Relaxed structures: I41/a CaWO4(001) on Fm-3m LiCl(100)

1 cell of CaWO4(001) on 2 of LiCl(100), with [010] along [001]; the film is strained by −2.7% and −2.7% in the plane and +2.0% along its normal. The learned potential PET-MAD placed the film on the substrate, for up to three pairs of terminations. DFT then relaxed up to 6 Å on each side of the interface, with the rest of the substrate held and the rest of the film rigid, and the same atoms of each slab alone.

The interface (7 Ca, 16 Cl, 16 Li, 28 O and 7 W atoms), relaxed in r2SCAN+rVV10:
74
Lattice="3.5939 3.5939 0 -3.5939 3.5939 0 0 0 53.76" pbc="T T F"
Cl -3.591 3.591 7.419
Cl 0.003 3.591 7.419
Li -1.794 1.8 7.595
Li 1.8 1.8 7.595
Li -3.585 3.6 9.959
Li 0.009 3.6 9.959
Cl -1.797 5.388 10.025
Cl 1.797 5.388 10.025
Cl 0 0 12.544
Li -1.797 1.797 12.544
Li 1.797 1.797 12.544
Cl 0 3.594 12.544
Li 0 0 15.085
Cl -1.797 1.797 15.085
Cl 1.797 1.797 15.085
Li 0 3.594 15.085
Cl 0 0 17.627
Li -1.797 1.797 17.627
Li 1.797 1.797 17.627
Cl 0 3.594 17.627
Li 0 0 20.168
Cl -1.797 1.797 20.168
Cl 1.797 1.797 20.168
Li 0 3.594 20.168
Li -1.785 1.834 22.72
Cl 0.028 3.603 22.703
Cl 3.563 3.582 22.703
Li -1.813 5.351 22.72
Li 3.483 3.546 25.214
Li 0.104 3.637 25.214
Cl -1.753 1.922 25.265
Cl -1.847 5.259 25.26
O 3.237 3.434 27.197
O 0.35 3.738 27.197
Ca -1.801 3.576 28.08
W 1.793 3.58 28.207
O 1.555 2.043 29.11
O 2.027 5.111 29.121
O -0.254 3.885 29.974
O 0.244 6.862 29.972
W -0.002 5.374 30.938
Ca -0.002 1.779 30.975
O 1.448 5.093 31.939
O -1.452 5.656 31.936
O -0.338 3.304 32.84
O -3.26 3.85 32.842
W -1.798 3.575 33.833
Ca 1.796 3.575 33.83
O -2.066 2.111 34.823
O -1.521 5.038 34.82
O -0.268 0.315 35.707
O 0.277 3.24 35.712
W -0.002 1.777 36.7
Ca -0.002 5.372 36.701
O 1.459 1.505 37.692
O -1.464 2.054 37.689
O 3.256 3.304 38.58
O 0.334 3.85 38.581
Ca -1.798 3.575 39.57
W 1.795 3.575 39.572
O 1.528 2.111 40.563
O 2.073 5.038 40.56
O -0.295 3.908 41.476
O 0.301 6.836 41.479
W -0.001 5.372 42.45
Ca -0.002 1.779 42.478
O 1.464 5.095 43.426
O -1.467 5.65 43.426
O -0.276 3.291 44.384
O -3.321 3.861 44.382
W -1.8 3.574 45.308
Ca 1.794 3.575 45.292
O -2.013 2.131 46.299
O -1.59 5.015 46.301

The strained slab of I41/a CaWO4(001) alone (7 Ca, 28 O and 7 W atoms), relaxed in r2SCAN+rVV10:
42
Lattice="3.5939 3.5939 0 -3.5939 3.5939 0 0 0 33.6" pbc="T T F"
O 3.221 3.376 7.228
O 0.363 3.778 7.229
Ca -1.802 3.574 8.224
W 1.792 3.575 8.24
O 1.523 2.043 9.158
O 2.062 5.106 9.162
O -0.266 3.897 10.074
O 0.258 6.846 10.073
Ca -0.003 1.777 11.047
W -0.002 5.372 11.049
O 1.456 5.083 12.034
O -1.462 5.661 12.032
O -0.338 3.302 12.939
O -3.26 3.848 12.941
W -1.799 3.572 13.931
Ca 1.795 3.573 13.929
O -2.067 2.109 14.922
O -1.522 5.035 14.919
O -0.268 0.313 15.806
O 0.276 3.238 15.811
W -0.002 1.775 16.799
Ca -0.002 5.37 16.8
O 1.459 1.503 17.791
O -1.464 2.052 17.788
O 3.255 3.302 18.679
O 0.334 3.848 18.68
Ca -1.799 3.573 19.669
W 1.795 3.572 19.671
O 1.527 2.109 20.662
O 2.072 5.035 20.659
O -0.295 3.905 21.575
O 0.301 6.834 21.578
W -0.002 5.369 22.549
Ca -0.002 1.776 22.577
O 1.464 5.093 23.526
O -1.468 5.648 23.526
O -0.277 3.289 24.483
O -3.321 3.858 24.481
W -1.8 3.571 25.407
Ca 1.794 3.572 25.391
O -2.013 2.129 26.398
O -1.59 5.013 26.401
